Relaxed surfaces of La5Se2O4F2 (R-3m)

Miller indices refer to the conventional cell with roughly a = 4.1 Å, c = 52.1 Å. A slab's termination, or an adsorbate's site, needn't be the most stable one. Unless it was free, the lattice is the bulk crystal's, which may come from another functional.

A (0001) slab with F4La2 beyond the crystal's formula (8 F, 12 La, 8 O and 4 Se atoms), relaxed in r2SCAN:
32
Lattice="4.0908 0 0 0 7.0855 0 0 0 36.9867" pbc="T T F"
La 0 0.182 8.004
F 2.045 6.228 8.725
F 0 2.163 8.865
F 0 7.003 10.354
F 2.045 3.574 10.595
La 0 2.416 11.445
La 2.045 5.865 11.519
O 2.045 1.146 12.089
O 0 4.754 12.152
O 0 2.37 13.852
O 2.045 5.899 13.892
La 2.045 1.185 14.463
La 0 4.721 14.526
Se 0 0.009 16.586
Se 2.045 3.536 16.592
La 0 2.362 18.493
La 2.045 5.905 18.493
Se 2.045 1.188 20.395
Se 0 4.715 20.401
La 0 0.002 22.461
La 2.045 3.539 22.523
O 0 2.354 23.134
O 2.045 5.911 23.095
O 0 7.056 24.835
O 2.045 3.578 24.898
La 0 2.307 25.541
La 2.045 5.944 25.468
F 2.045 1.149 26.391
F 0 4.806 26.632
F 0 2.56 28.122
F 2.045 5.581 28.262
La 0 4.542 28.983

A (0001) slab with F2La2O2 beyond the crystal's formula (4 F, 7 La, 6 O and 2 Se atoms), relaxed in r2SCAN:
19
Lattice="4.0908 0 0 -2.0454 3.5427 0 0 0 38.2347" pbc="T T F"
O 0 0 7.933
La 0 2.362 8.475
F 2.045 1.181 9.564
F 0 2.362 10.991
La 2.045 1.181 12.097
O 0 0 12.72
O 2.045 1.181 14.492
La 0 0 15.122
Se 0 2.362 17.205
La 2.045 1.181 19.117
Se 0 0 21.03
La 0 2.362 23.113
O 2.045 1.181 23.742
O 0 2.362 25.515
La 2.045 1.181 26.138
F 0 0 27.244
F 2.045 1.181 28.671
La 0 0 29.76
O 0 2.362 30.301

A (0001) slab with F4La4O2 beyond the crystal's formula (8 F, 14 La, 10 O and 4 Se atoms), relaxed in r2SCAN:
36
Lattice="4.0908 0 0 0 7.0855 0 0 0 38.2347" pbc="T T F"
O 0 0.038 8.022
La 0 2.274 8.527
La 2.045 6.01 8.493
F 0 4.658 9.435
F 2.045 1.251 9.561
F 2.045 5.912 10.924
F 0 2.358 10.982
La 0 4.721 12.128
La 2.045 1.186 12.164
O 2.045 3.552 12.709
O 0 7.079 12.714
O 2.045 1.184 14.494
O 0 4.721 14.476
La 2.045 3.55 15.164
La 0 7.082 15.168
Se 0 2.363 17.192
Se 2.045 5.905 17.193
La 2.045 1.181 19.117
La 0 4.724 19.117
Se 2.045 3.543 21.042
Se 0 7.085 21.042
La 0 2.365 23.066
La 2.045 5.897 23.071
O 2.045 1.178 23.74
O 0 4.726 23.758
O 0 2.368 25.521
O 2.045 5.895 25.525
La 2.045 1.176 26.071
La 0 4.726 26.106
F 0 0.004 27.253
F 2.045 3.535 27.311
F 2.045 1.111 28.674
F 0 4.79 28.8
La 0 0.088 29.708
La 2.045 3.437 29.742
O 0 2.324 30.213

A (0001) slab (2 F, 5 La, 4 O and 2 Se atoms), relaxed in r2SCAN:
13
Lattice="4.0908 0 0 -2.0454 3.5427 0 0 0 31.8023" pbc="T T F"
F 0 0 7.888
La 0 2.362 8.913
O 2.045 1.181 9.551
O 0 2.362 11.266
La 2.045 1.181 11.911
Se 0 0 13.993
La 0 2.362 15.901
Se 2.045 1.181 17.81
La 0 0 19.891
O 0 2.362 20.537
O 0 0 22.251
La 0 2.362 22.89
F 2.045 1.181 23.914

A (0001) slab with F2La4O4 beyond the crystal's formula (4 F, 9 La, 8 O and 2 Se atoms), relaxed in r2SCAN:
23
Lattice="4.0908 0 0 -2.0454 3.5427 0 0 0 43.0265" pbc="T T F"
La 0 0 7.899
O 0 2.362 8.411
O 0 0 10.212
La 0 2.362 10.862
F 2.045 1.181 11.889
F 0 2.362 13.399
La 2.045 1.181 14.532
O 0 0 15.122
O 2.045 1.181 16.888
La 0 0 17.549
Se 0 2.362 19.595
La 2.045 1.181 21.513
Se 0 0 23.432
La 0 2.362 25.477
O 2.045 1.181 26.139
O 0 2.362 27.905
La 2.045 1.181 28.495
F 0 0 29.628
F 2.045 1.181 31.138
La 0 0 32.164
O 0 2.362 32.814
O 0 0 34.616
La 0 2.362 35.127
